Relaxed structures from a DFT study of Nb on Mo's site in Mo (Im-3m)

They can include metastable forms and reference structures, such as a clean host or a free molecule. Learned potentials proposed many of the starting structures, and made any amorphous part.

A periodic cell (Mo215Nb), relaxed in r2SCAN:
216
Lattice="-9.4532 9.4532 9.4532 9.4532 -9.4532 9.4532 9.4532 9.4532 -9.4532" pbc="T T T"
Mo 7.866 7.866 -7.866
Mo 6.303 6.303 -6.303
Mo 9.453 6.298 -6.298
Mo 6.298 9.453 -6.298
Mo 4.727 4.727 -4.727
Mo 7.878 4.726 -4.726
Mo 11.028 4.726 -4.726
Mo 4.726 7.878 -4.726
Mo 7.877 7.877 -4.721
Mo 4.726 11.028 -4.726
Mo 3.15 3.15 -3.15
Mo 6.302 3.151 -3.151
Mo 9.453 3.151 -3.151
Mo 12.604 3.151 -3.151
Mo 3.151 6.302 -3.151
Mo 6.302 6.302 -3.151
Mo 3.151 9.453 -3.151
Mo 3.151 12.604 -3.151
Mo 9.453 6.302 -3.15
Mo 6.302 9.453 -3.15
Mo 1.587 1.587 -1.587
Mo 4.732 1.576 -1.576
Mo 7.879 1.576 -1.576
Mo 11.027 1.576 -1.576
Mo 14.175 1.576 -1.576
Mo 1.576 4.732 -1.576
Mo 4.727 4.727 -1.575
Mo 7.878 4.727 -1.575
Mo 11.029 4.727 -1.575
Mo 1.576 7.879 -1.576
Mo 4.727 7.878 -1.575
Mo 7.877 7.877 -1.574
Mo 1.576 11.027 -1.576
Mo 4.727 11.029 -1.575
Mo 1.576 14.175 -1.576
Nb 0 0 0
Mo 3.16 0 0
Mo 6.306 0 0
Mo 9.453 0 0
Mo 12.6 0 0
Mo 15.746 0 0
Mo 0 3.16 0
Mo 3.155 3.155 0
Mo 6.304 3.151 0
Mo 9.453 3.151 0
Mo 12.603 3.151 0
Mo 0 6.306 0
Mo 3.151 6.304 0
Mo 6.302 6.302 0
Mo 9.453 6.302 0
Mo 0 9.453 0
Mo 3.151 9.453 0
Mo 6.302 9.453 0
Mo 0 12.6 0
Mo 3.151 12.603 0
Mo 0 15.746 0
Mo 1.587 -1.587 1.587
Mo 4.732 -1.576 1.576
Mo 7.879 -1.576 1.576
Mo 11.027 -1.576 1.576
Mo 14.175 -1.576 1.576
Mo -1.587 1.587 1.587
Mo 1.587 1.587 1.587
Mo 4.732 1.576 1.576
Mo 7.879 1.576 1.576
Mo 11.027 1.576 1.576
Mo 14.175 1.576 1.576
Mo -1.576 4.732 1.576
Mo 1.576 4.732 1.576
Mo 4.727 4.727 1.575
Mo 7.878 4.727 1.575
Mo 11.029 4.727 1.575
Mo -1.576 7.879 1.576
Mo 1.576 7.879 1.576
Mo 4.727 7.878 1.575
Mo 7.877 7.877 1.574
Mo -1.576 11.027 1.576
Mo 1.576 11.027 1.576
Mo 4.727 11.029 1.575
Mo -1.576 14.175 1.576
Mo 1.576 14.175 1.576
Mo 9.453 6.302 3.15
Mo 6.302 9.453 3.15
Mo 3.15 -3.15 3.15
Mo 6.302 -3.151 3.151
Mo 9.453 -3.151 3.151
Mo 12.604 -3.151 3.151
Mo 0 0 3.16
Mo 3.155 0 3.155
Mo 6.304 0 3.151
Mo 9.453 0 3.151
Mo 12.603 0 3.151
Mo -3.15 3.15 3.15
Mo 0 3.155 3.155
Mo 3.15 3.15 3.15
Mo 6.302 3.151 3.151
Mo 9.453 3.151 3.151
Mo 12.604 3.151 3.151
Mo -3.151 6.302 3.151
Mo 0 6.304 3.151
Mo 3.151 6.302 3.151
Mo 6.302 6.302 3.151
Mo -3.151 9.453 3.151
Mo 0 9.453 3.151
Mo 3.151 9.453 3.151
Mo -3.151 12.604 3.151
Mo 0 12.603 3.151
Mo 3.151 12.604 3.151
Mo 4.727 -4.727 4.727
Mo 7.878 -4.726 4.726
Mo 11.028 -4.726 4.726
Mo 1.576 -1.576 4.732
Mo 4.727 -1.575 4.727
Mo 7.878 -1.575 4.727
Mo 11.029 -1.575 4.727
Mo -1.576 1.576 4.732
Mo 1.576 1.576 4.732
Mo 4.727 1.575 4.727
Mo 7.878 1.575 4.727
Mo 11.029 1.575 4.727
Mo -4.727 4.727 4.727
Mo -1.575 4.727 4.727
Mo 1.575 4.727 4.727
Mo 4.727 4.727 4.727
Mo 7.878 4.726 4.726
Mo 11.028 4.726 4.726
Mo -4.726 7.878 4.726
Mo -1.575 7.878 4.727
Mo 1.575 7.878 4.727
Mo 4.726 7.878 4.726
Mo 7.877 7.877 4.721
Mo -4.726 11.028 4.726
Mo -1.575 11.029 4.727
Mo 1.575 11.029 4.727
Mo 4.726 11.028 4.726
Mo 6.303 -6.303 6.303
Mo 9.453 -6.298 6.298
Mo 3.151 -3.151 6.302
Mo 6.302 -3.151 6.302
Mo 9.453 -3.15 6.302
Mo 0 0 6.306
Mo 3.151 0 6.304
Mo 6.302 0 6.302
Mo 9.453 0 6.302
Mo 9.453 3.15 6.302
Mo -3.151 3.151 6.302
Mo 0 3.151 6.304
Mo 3.151 3.151 6.302
Mo 6.302 3.151 6.302
Mo -6.303 6.303 6.303
Mo -3.151 6.302 6.302
Mo 0 6.302 6.302
Mo 3.151 6.302 6.302
Mo 6.303 6.303 6.303
Mo 9.453 6.298 6.298
Mo -6.298 9.453 6.298
Mo -3.15 9.453 6.302
Mo 0 9.453 6.302
Mo 3.15 9.453 6.302
Mo 6.298 9.453 6.298
Mo 7.866 -7.866 7.866
Mo 4.726 -4.726 7.878
Mo 7.877 -4.721 7.877
Mo 1.576 -1.576 7.879
Mo 4.727 -1.575 7.878
Mo 7.877 -1.574 7.877
Mo -1.576 1.576 7.879
Mo 1.576 1.576 7.879
Mo 4.727 1.575 7.878
Mo 7.877 1.574 7.877
Mo -4.726 4.726 7.878
Mo -1.575 4.727 7.878
Mo 1.575 4.727 7.878
Mo 4.726 4.726 7.878
Mo 7.877 4.721 7.877
Mo -7.866 7.866 7.866
Mo -4.721 7.877 7.877
Mo -1.574 7.877 7.877
Mo 1.574 7.877 7.877
Mo 4.721 7.877 7.877
Mo 7.866 7.866 7.866
Mo 6.298 -6.298 9.453
Mo 3.151 -3.151 9.453
Mo 6.302 -3.15 9.453
Mo 0 0 9.453
Mo 3.151 0 9.453
Mo 6.302 0 9.453
Mo 6.302 3.15 9.453
Mo -3.151 3.151 9.453
Mo 0 3.151 9.453
Mo 3.151 3.151 9.453
Mo -6.298 6.298 9.453
Mo -3.15 6.302 9.453
Mo 0 6.302 9.453
Mo 3.15 6.302 9.453
Mo 6.298 6.298 9.453
Mo 4.726 -4.726 11.028
Mo 1.576 -1.576 11.027
Mo 4.727 -1.575 11.029
Mo -1.576 1.576 11.027
Mo 1.576 1.576 11.027
Mo 4.727 1.575 11.029
Mo -4.726 4.726 11.028
Mo -1.575 4.727 11.029
Mo 1.575 4.727 11.029
Mo 4.726 4.726 11.028
Mo 3.151 -3.151 12.604
Mo 0 0 12.6
Mo 3.151 0 12.603
Mo -3.151 3.151 12.604
Mo 0 3.151 12.603
Mo 3.151 3.151 12.604
Mo 1.576 -1.576 14.175
Mo -1.576 1.576 14.175
Mo 1.576 1.576 14.175
Mo 0 0 15.746
